Relaxed surfaces of SbCu3Te4 (I-42m)

Miller indices refer to the conventional cell with roughly a = 6.0 Å, c = 12.1 Å. A slab's termination, or an adsorbate's site, needn't be the most stable one. Unless it was free, the lattice is the bulk crystal's, which may come from another functional.

A (112) slab (9 Cu, 3 Sb and 12 Te atoms), relaxed in r2SCAN+rVV10 with the first 8 atoms held:
24
Lattice="7.3705 0 0 0 8.5497 0 0 0 22.1917" pbc="T T F"
Te 5.082 0 10.633
Te 1.082 2.311 10.622
Te 1.082 6.238 10.622
Te 4.88 4.275 10.917
Sb 2.412 0 11.569
Cu 6.097 2.137 11.569
Cu 2.412 4.275 11.569
Cu 6.097 6.412 11.569
Te 3.546 2.006 7.12
Te 3.546 6.544 7.12
Te 0.132 4.275 7.214
Te 7.308 0 7.458
Cu 4.852 0 8.074
Cu 1.171 2.107 8.079
Sb 4.848 4.275 8.099
Cu 1.171 6.443 8.079
Te 5.986 2.095 14.119
Te 2.356 4.275 14.136
Te 5.986 6.454 14.119
Cu 7.266 0 14.506
Cu 3.553 2.161 14.548
Cu 3.553 6.389 14.548
Te 2.362 0 14.565
Sb 7.228 4.275 15.419

A (102) slab (15 Cu, 5 Sb and 20 Te atoms), relaxed in r2SCAN+rVV10:
40
Lattice="6.0455 0 0 0 17.041 0 0 0 23.1604" pbc="T T F"
Te 1.418 0.008 7.246
Sb 3.305 2.074 7.167
Te 1.549 8.41 7.165
Te 1.429 4.142 7.29
Te 1.694 12.827 7.292
Cu 2.611 6.254 7.908
Cu 2.542 10.593 7.886
Cu 2.679 15.005 7.93
Cu 0.193 12.775 9.306
Te 4.777 14.892 9.281
Cu 0.112 0.032 9.431
Sb 6.042 8.447 9.447
Te 4.5 10.873 9.39
Cu 0.118 4.063 9.466
Te 4.531 6.043 9.46
Te 4.607 2.052 9.688
Te 1.708 4.173 11.454
Cu 3.052 10.6 11.46
Te 1.41 0.089 11.606
Cu 3.126 6.317 11.58
Te 1.41 12.545 11.554
Sb 3.104 14.838 11.58
Cu 3.052 2.034 11.701
Te 1.708 8.461 11.706
Te 4.607 10.583 13.472
Sb 6.042 4.188 13.714
Te 4.531 6.592 13.701
Cu 0.118 8.572 13.694
Cu 0.112 12.602 13.729
Te 4.5 1.761 13.77
Te 4.777 14.783 13.879
Cu 0.193 16.901 13.855
Cu 2.679 14.671 15.23
Cu 2.542 2.042 15.274
Cu 2.611 6.381 15.252
Te 1.429 8.493 15.87
Te 1.418 12.626 15.914
Te 1.694 16.849 15.869
Te 1.549 4.225 15.996
Sb 3.305 10.561 15.993

A (110) slab (9 Cu, 3 Sb and 12 Te atoms), relaxed in r2SCAN+rVV10 with the first 8 atoms held:
24
Lattice="7.3705 0 0 -2.4118 6.9648 0 0 0 25.1411" pbc="T T F"
Te 3.809 2.536 11.415
Cu 3.685 0 11.589
Cu -1.206 3.482 11.589
Te -1.082 6.018 11.763
Cu 0 0 13.726
Te -0.191 2.546 13.726
Sb 2.479 3.482 13.726
Te 2.49 6.312 13.726
Te -1.172 6.082 7.14
Te 3.762 2.569 7.244
Cu 3.344 0.236 7.881
Cu 5.83 3.728 7.881
Cu 2.597 3.399 9.296
Sb 7.365 0.004 9.444
Te 0.102 2.839 9.509
Te 2.309 5.939 9.509
Te -1.127 6.05 15.712
Cu -1.158 3.485 15.9
Cu 1.287 6.919 15.9
Te 3.855 2.503 16.017
Cu 2.134 3.728 17.392
Te -0.067 2.692 18.055
Te 2.393 6.147 18.055
Sb -2.251 6.85 18.175

A (111) slab (18 Cu, 6 Sb and 24 Te atoms), relaxed in r2SCAN+rVV10 with the first 19 atoms held:
48
Lattice="8.5497 0 0 -4.2748 12.7466 0 0 0 25.9783" pbc="T T F"
Cu 0 5.656 10.784
Sb 4.275 5.656 10.784
Te 4.275 0.88 11.167
Te 0 0.763 11.495
Cu 2.137 2.111 11.791
Cu 6.412 2.111 11.791
Te -2.311 9.775 12.25
Te 2.311 9.775 12.25
Sb 0 11.313 12.797
Cu 4.275 11.313 12.797
Te 0 6.536 13.181
Te 4.275 6.419 13.509
Cu -2.137 7.768 13.804
Cu 2.137 7.768 13.804
Te 2.311 2.685 14.263
Te 6.238 2.685 14.263
Sb 0 4.223 14.811
Cu 4.275 4.223 14.811
Te 4.275 12.193 15.195
Te 0 2.079 7.137
Te 4.275 2.006 7.307
Cu 2.138 2.87 8.134
Cu 6.412 2.87 8.134
Te -1.968 11.121 8.233
Te 1.968 11.121 8.233
Cu 0 12.684 8.741
Sb 4.275 12.592 8.798
Te 4.275 7.929 9.202
Te 0 7.803 9.462
Cu -2.106 9.127 9.802
Cu 2.106 9.127 9.802
Te 1.948 4.123 10.255
Te 6.602 4.123 10.255
Te 0 12.18 15.507
Cu 2.108 0.731 15.879
Cu 6.441 0.731 15.879
Cu 0 9.8 16.213
Te -2.099 8.446 16.278
Te 2.099 8.446 16.278
Sb 4.275 10.105 17.095
Te 4.275 4.895 17.267
Cu 2.139 6.155 17.262
Cu 6.41 6.155 17.262
Te 0 4.918 17.601
Cu 0 2.457 18.158
Te 2.116 1.114 18.386
Te 6.433 1.114 18.386
Sb 4.275 2.755 19.126

A (213) slab (15 Cu, 5 Sb and 20 Te atoms), relaxed in r2SCAN+rVV10 with the first 15 atoms held:
40
Lattice="7.3705 0 0 2.4794 13.2889 0 0 0 24.9918" pbc="T T F"
Cu 6.165 11.226 10.57
Te 6.041 2.479 10.822
Sb 0 0 11.13
Te 2.469 4.296 11.621
Cu 3.685 2.063 11.691
Te 6.041 6.268 11.851
Cu 7.371 4.125 12.251
Te 2.671 8.496 12.467
Cu 3.685 6.188 12.811
Te 6.041 10.73 13.063
Sb 7.371 8.251 13.371
Cu 3.685 10.314 13.931
Te 2.469 12.547 13.861
Te 3.561 1.23 14.092
Cu 7.371 12.376 14.491
Te 5.089 1.122 6.808
Te 1.198 3.099 7.411
Cu 2.963 1.412 8.037
Te 5.182 5.244 8.08
Cu 6.142 2.882 8.297
Te 8.524 7.448 8.48
Cu 7.034 12.776 8.578
Sb 2.509 5.048 8.888
Te 5 9.361 9.261
Cu 6.174 7.14 9.455
Te 8.604 11.188 9.695
Cu 2.618 8.931 9.948
Te 2.679 0.256 10.262
Te 7.387 3.325 14.693
Cu 1.238 1.089 15.099
Te 3.62 5.467 15.279
Cu 1.14 5.356 15.58
Sb 4.855 2.976 15.907
Cu 4.902 7.444 16.105
Te 7.391 7.508 16.171
Te 3.597 9.543 16.349
Cu 8.477 9.725 16.64
Te 7.457 11.943 17.005
Te 0.986 0.422 17.503
Sb 4.88 11.447 18.062

A (211) slab (12 Cu, 4 Sb and 16 Te atoms), relaxed in r2SCAN+rVV10 with the first 12 atoms held:
32
Lattice="7.3705 0 0 -0.0675 11.2879 0 0 0 24.3686" pbc="T T F"
Cu 6.097 5.637 10.437
Te 3.742 6.447 10.957
Sb 4.891 1.604 11.096
Te 2.221 2.47 11.451
Cu 3.618 8.86 11.756
Te 1.262 9.802 11.953
Cu 2.412 4.827 12.415
Te 7.314 5.431 12.662
Cu 1.206 0.795 13.075
Te 6.221 1.605 13.594
Sb 7.303 8.05 13.734
Te 4.632 8.916 14.089
Te 2.113 4.219 7.309
Te 1.357 0.037 8.064
Cu 4.195 3.501 8.302
Sb 2.487 6.809 8.413
Te 7.136 7.27 8.775
Cu 1.477 2.395 9.008
Te 6.367 3.305 9.392
Cu 0.153 9.661 9.611
Cu 2.639 9.974 9.631
Te 5.068 10.258 10.087
Cu 6.146 4.01 14.43
Te 3.675 4.837 14.677
Te 2.585 0.621 15.221
Cu 3.162 7.234 15.219
Cu 5.021 11.23 15.177
Te 1.043 8.09 16.285
Cu 0.667 10.578 16.294
Sb 2.611 3.054 16.622
Te 7.149 3.438 16.723
Te 6.34 0.723 17.272

A (101) slab (18 Cu, 6 Sb and 24 Te atoms), relaxed in r2SCAN+rVV10 with the first 24 atoms held:
48
Lattice="7.3705 0 0 -2.4118 11.0275 0 0 0 30.9854" pbc="T T F"
Cu 3.685 1.657 11.696
Cu -1.206 7.171 11.696
Te 2.469 3.726 12.54
Te 4.948 9.24 12.54
Cu 0 3.314 13.046
Cu 2.479 8.828 13.046
Te 6.041 5.435 13.552
Te 1.149 10.948 13.552
Cu 3.685 4.971 14.396
Cu -1.206 10.485 14.396
Te 0.191 1.706 15.02
Te 2.671 7.22 15.02
Sb 4.891 1.115 15.746
Sb 0 6.629 15.746
Te 3.561 3.505 16.471
Te -1.33 9.019 16.471
Cu 1.206 2.772 17.096
Cu 3.685 8.286 17.096
Te -0.011 4.841 17.94
Te 2.469 10.355 17.94
Cu 4.891 4.429 18.446
Cu 0 9.943 18.446
Te 1.082 1.036 18.952
Te 3.561 6.549 18.952
Te 5.048 2.341 7.198
Te 3.352 10.691 7.723
Cu 2.839 2.652 8.238
Te 1.151 4.47 8.17
Cu 6.167 3.781 9.032
Cu 1.689 9.762 9.339
Te 5.144 6.072 9.578
Te 2.485 0.629 9.677
Sb 2.526 5.535 10.333
Sb 4.783 10.979 10.287
Te 1.175 7.97 10.999
Te 6.059 2.351 11.127
Cu 6.146 0.422 19.852
Cu 1.226 6.023 19.89
Te -0.068 8.228 20.313
Te 5.315 2.83 20.408
Cu -0.248 4.36 21.082
Sb 2.485 2.854 21.181
Sb 4.773 7.407 21.345
Cu 0.719 0.154 21.407
Cu 0.866 10.122 21.64
Te 3.477 9.878 21.883
Te 1.642 5.262 22.391
Te 2.37 0.871 23.154

A (110) slab (18 Cu, 6 Sb and 24 Te atoms), relaxed in r2SCAN+rVV10:
48
Lattice="8.5497 0 0 0 12.0084 0 0 0 27.1045" pbc="T T F"
Sb 0 11.894 6.869
Te 2.121 1.707 7.052
Te 6.429 1.707 7.052
Cu 4.275 0.56 7.653
Te 4.275 10.379 8.908
Te 0 4.283 9.126
Cu 2.154 2.925 9.297
Cu 6.396 2.925 9.297
Te 0 10.48 9.327
Te 4.275 4.282 9.455
Cu 2.158 9.326 9.709
Cu 6.391 9.326 9.709
Cu 4.275 5.917 11.32
Te 1.975 1.53 11.41
Te 6.575 1.53 11.41
Sb 0 5.904 11.383
Te 2.331 7.568 11.441
Te 6.218 7.568 11.441
Cu 0 11.945 11.427
Sb 4.275 11.87 11.384
Te 4.275 4.318 13.291
Te 0 10.308 13.407
Cu 2.166 2.927 13.522
Cu 6.384 2.927 13.522
Cu 2.166 8.932 13.582
Cu 6.384 8.932 13.582
Te 0 4.304 13.698
Te 4.275 10.322 13.814
Te 2.331 1.564 15.664
Te 6.218 1.564 15.664
Cu 0 5.941 15.678
Sb 4.275 5.865 15.721
Te 1.975 7.534 15.694
Te 6.575 7.534 15.694
Sb 0 11.908 15.722
Cu 4.275 11.922 15.784
Cu 2.158 3.322 17.396
Cu 6.391 3.322 17.396
Te 4.275 10.287 17.649
Te 0 4.476 17.778
Cu 2.154 8.93 17.807
Cu 6.396 8.93 17.807
Te 0 10.287 17.979
Te 4.275 4.375 18.196
Cu 4.275 6.564 19.451
Te 2.121 7.712 20.052
Te 6.429 7.712 20.052
Sb 0 5.89 20.235
